Relaxed surfaces of LiMo3N2O2 (P21/m)

Miller indices refer to the conventional cell with roughly a = 5.0 Å, b = 2.9 Å, c = 10.9 Å, beta = 98.8°. A slab's termination, or an adsorbate's site, needn't be the most stable one. Unless it was free, the lattice is the bulk crystal's, which may come from another functional.

A (20-1) slab (10 Li, 30 Mo, 20 N and 20 O atoms), relaxed in r2SCAN with the first 42 atoms held:
80
Lattice="2.8355 0 0 0 21.712 0 0 0 29.6379" pbc="T T F"
O 0.709 14.481 11.736
O 2.127 3.849 11.765
Mo 0.709 18.525 11.971
Mo 2.127 10.414 12.181
Mo 0.709 2.387 12.343
Mo 2.127 7.607 12.292
Mo 0.709 21.293 12.454
Mo 2.127 13.182 12.665
O 0.709 6.146 12.871
O 2.127 17.226 12.9
N 2.127 1.03 13.274
N 0.709 11.674 13.251
Li 2.127 4.821 13.566
Li 0.709 15.857 13.57
N 2.127 9.004 13.886
N 0.709 19.649 13.863
O 0.709 3.453 14.237
O 2.127 14.533 14.266
Mo 0.709 7.496 14.472
Mo 2.127 21.098 14.682
Mo 0.709 13.071 14.844
Mo 2.127 18.291 14.793
Mo 0.709 10.265 14.956
Mo 2.127 2.154 15.166
O 2.127 6.197 15.401
O 0.709 16.83 15.372
N 0.709 0.646 15.752
N 2.127 11.714 15.775
Li 0.709 4.829 16.071
Li 2.127 15.505 16.068
N 0.709 8.62 16.364
N 2.127 19.688 16.387
O 0.709 14.137 16.738
O 2.127 3.504 16.767
Mo 0.709 18.18 16.973
Mo 2.127 10.069 17.183
Mo 0.709 2.043 17.346
Mo 2.127 7.263 17.295
Mo 0.709 20.948 17.457
Mo 2.127 12.838 17.667
O 0.709 5.801 17.873
O 2.127 16.881 17.902
Mo 2.127 7.984 7.477
O 0.709 6.525 7.79
Li 2.127 4.91 8.663
N 2.127 9.335 8.942
O 0.709 3.637 9.339
Mo 0.709 7.871 9.491
Mo 2.127 18.656 9.953
Mo 0.709 10.639 10.086
O 0.709 17.207 10.236
Mo 2.127 2.419 10.305
O 2.127 6.547 10.407
N 0.709 1.025 10.781
N 2.127 11.942 10.793
Li 2.127 15.58 11.034
Li 0.709 5.147 11.064
N 0.709 8.964 11.378
N 2.127 19.974 11.429
N 0.709 11.346 18.228
N 2.127 0.675 18.261
Li 2.127 4.522 18.618
Li 0.709 15.747 18.58
N 0.709 19.404 18.832
N 2.127 8.652 18.875
O 0.709 3.047 19.248
O 2.127 14.112 19.382
Mo 0.709 7.103 19.535
Mo 2.127 20.698 19.543
Mo 0.709 12.645 19.808
Mo 0.709 9.9 19.912
Mo 2.127 1.732 20.161
O 2.127 5.764 20.265
N 0.709 0.261 20.693
N 2.127 11.291 20.74
Li 0.709 4.597 21.03
N 0.709 8.329 21.324
O 2.127 3.04 21.895
Mo 2.127 9.624 21.947
Mo 0.709 1.581 22.179

A (20-1) slab (10 Li, 30 Mo, 20 N and 20 O atoms), relaxed in r2SCAN with the first 28 atoms held:
80
Lattice="2.8355 0 0 0 21.712 0 0 0 27.082" pbc="T T F"
Mo 2.127 2.498 11.387
O 2.127 6.542 11.622
O 0.709 17.174 11.593
N 0.709 0.99 11.973
N 2.127 12.058 11.996
Li 0.709 5.173 12.292
Li 2.127 15.85 12.289
N 0.709 8.965 12.585
N 2.127 20.033 12.608
O 2.127 3.849 12.988
O 0.709 14.481 12.959
Mo 0.709 18.525 13.194
Mo 2.127 10.414 13.404
Mo 2.127 7.607 13.516
Mo 0.709 2.387 13.566
Mo 0.709 21.293 13.678
Mo 2.127 13.182 13.888
O 0.709 6.146 14.094
O 2.127 17.226 14.123
N 2.127 1.03 14.497
N 0.709 11.674 14.474
Li 2.127 4.821 14.79
Li 0.709 15.857 14.793
N 2.127 9.004 15.109
N 0.709 19.649 15.086
O 0.709 3.453 15.46
O 2.127 14.533 15.489
Mo 0.709 7.496 15.695
Li 0.709 5.235 7.518
O 2.127 4.084 7.828
N 0.709 9.418 7.829
N 2.127 20.455 7.751
O 0.709 14.848 8.147
Mo 0.709 19.133 8.265
Mo 0.709 2.754 8.58
Mo 2.127 8.036 8.558
Mo 0.709 0.058 8.698
Mo 2.127 10.688 8.679
Mo 2.127 13.716 8.946
O 0.709 6.481 8.968
O 2.127 17.718 9.102
N 0.709 12.197 9.213
Li 0.709 16.344 9.398
N 2.127 1.396 9.546
Li 2.127 5.179 9.78
N 0.709 19.971 10.127
N 2.127 9.265 10.175
O 0.709 3.805 10.431
O 2.127 14.897 10.555
Mo 0.709 7.797 10.702
Mo 2.127 21.455 10.917
Mo 2.127 18.622 11.02
Mo 0.709 10.635 11.079
Mo 0.709 13.434 11.088
Mo 2.127 18.273 15.994
Mo 2.127 21.072 16.003
Mo 0.709 13.085 16.062
Mo 0.709 10.252 16.165
Mo 2.127 2.197 16.38
O 0.709 16.81 16.527
O 2.127 6.19 16.651
N 0.709 0.729 16.907
N 2.127 11.735 16.955
Li 0.709 4.815 17.302
N 0.709 8.599 17.536
Li 2.127 15.363 17.684
N 2.127 19.51 17.869
O 0.709 13.989 17.98
O 2.127 3.513 18.114
Mo 0.709 17.991 18.136
Mo 2.127 9.937 18.384
Mo 0.709 21.019 18.403
Mo 0.709 1.958 18.524
Mo 2.127 7.241 18.502
Mo 2.127 12.574 18.817
O 2.127 16.858 18.935
N 2.127 0.577 19.253
O 0.709 5.91 19.254
N 0.709 11.252 19.331
Li 2.127 4.759 19.564

A (101) slab (6 Li, 18 Mo, 12 N and 12 O atoms), relaxed in r2SCAN with the first 20 atoms held:
48
Lattice="2.8355 0 0 0 12.7751 0 0 0 26.8789" pbc="T T F"
Mo 2.127 4.429 11.038
O 0.709 8.972 11.087
O 2.127 6.463 11.541
Mo 0.709 11.005 11.59
Mo 2.127 1.905 12.273
N 0.709 3.553 12.398
Li 2.127 8.308 12.428
N 0.709 0.251 12.461
Mo 0.709 5.62 12.868
O 2.127 10.499 13.104
O 0.709 7.594 13.775
Mo 2.127 12.474 14.011
N 2.127 5.068 14.418
N 2.127 1.766 14.48
Li 0.709 9.786 14.451
Mo 0.709 3.414 14.606
Mo 2.127 7.089 15.289
O 0.709 11.631 15.338
Mo 0.709 0.889 15.841
O 2.127 9.122 15.792
N 0.709 11.137 6.896
O 2.127 3.625 7.509
Mo 0.709 9.425 7.658
Mo 2.127 12.048 8.048
N 0.709 0.843 8.176
Li 2.127 5.348 8.304
Mo 0.709 2.723 8.556
O 2.127 8.058 8.584
O 0.709 5.011 9.548
Mo 2.127 9.812 9.808
N 2.127 2.426 10.135
Li 0.709 7.106 10.114
N 2.127 11.89 10.208
Mo 0.709 0.718 10.359
Mo 2.127 4.601 16.52
N 0.709 2.892 16.744
N 0.709 6.204 16.671
Li 2.127 10.988 16.765
Mo 0.709 8.282 17.071
O 2.127 0.308 17.331
Mo 2.127 2.596 18.322
O 0.709 10.036 18.295
Li 0.709 12.745 18.575
N 2.127 4.476 18.703
Mo 0.709 6.046 18.831
Mo 2.127 8.668 19.221
O 0.709 1.694 19.37
N 2.127 6.957 19.983

A (001) slab (2 Li, 6 Mo, 4 N and 4 O atoms), relaxed in r2SCAN with the first 7 atoms held:
16
Lattice="2.8355 0 0 0 5.0142 0 0 0 24.2174" pbc="T T F"
O 0.709 2.901 10.108
Mo 0.709 1.085 11.301
Mo 2.127 3.917 11.34
N 2.127 2.107 12.592
N 0.709 4.606 12.804
Mo 0.709 1.389 14.093
Mo 2.127 3.625 14.135
O 0.709 2.684 7.333
O 2.127 3.452 7.45
Li 0.709 4.325 8.574
Li 2.127 2.126 8.762
O 2.127 0.415 9.866
N 2.127 0.399 15.525
N 0.709 2.888 15.615
Mo 0.709 1.229 16.892
Mo 2.127 3.77 16.893

A (10-1) slab (6 Li, 18 Mo, 12 N and 12 O atoms), relaxed in r2SCAN:
48
Lattice="2.8355 0 0 0 11.3084 0 0 0 28.9577" pbc="T T F"
N 2.127 9.467 7.411
Mo 0.709 8.051 7.923
O 2.127 6.505 8.138
Mo 0.709 10.653 8.472
Li 0.709 5.017 8.617
N 2.127 0.756 9.107
O 2.127 3.591 9.071
Mo 0.709 2.198 9.563
N 0.709 9.052 9.707
Mo 2.127 7.386 10.091
O 0.709 5.875 10.506
Mo 2.127 10.274 10.708
Li 2.127 4.514 10.932
O 0.709 3.165 11.411
Mo 2.127 1.64 11.806
N 0.709 11.211 12.04
N 2.127 8.541 12.069
Mo 0.709 6.902 12.348
O 2.127 5.437 12.958
Li 0.709 3.951 13.317
Mo 0.709 9.467 13.396
O 2.127 2.461 13.699
Mo 0.709 0.9 13.95
N 0.709 7.588 14.422
N 2.127 10.701 14.536
Mo 2.127 6.081 15.008
O 0.709 4.52 15.259
Li 2.127 3.03 15.641
Mo 2.127 8.822 15.562
O 0.709 1.544 16
Mo 2.127 0.079 16.61
N 2.127 7.078 16.918
N 0.709 9.749 16.889
Mo 0.709 5.342 17.152
O 2.127 3.816 17.547
Li 0.709 2.467 18.026
Mo 0.709 8.015 18.25
O 2.127 1.106 18.452
Mo 0.709 10.903 18.867
N 2.127 9.237 19.251
Mo 2.127 4.783 19.394
O 0.709 3.39 19.886
N 0.709 6.225 19.851
Li 2.127 1.964 20.341
Mo 2.127 7.636 20.486
O 0.709 0.477 20.82
Mo 2.127 10.238 21.035
N 0.709 8.823 21.547
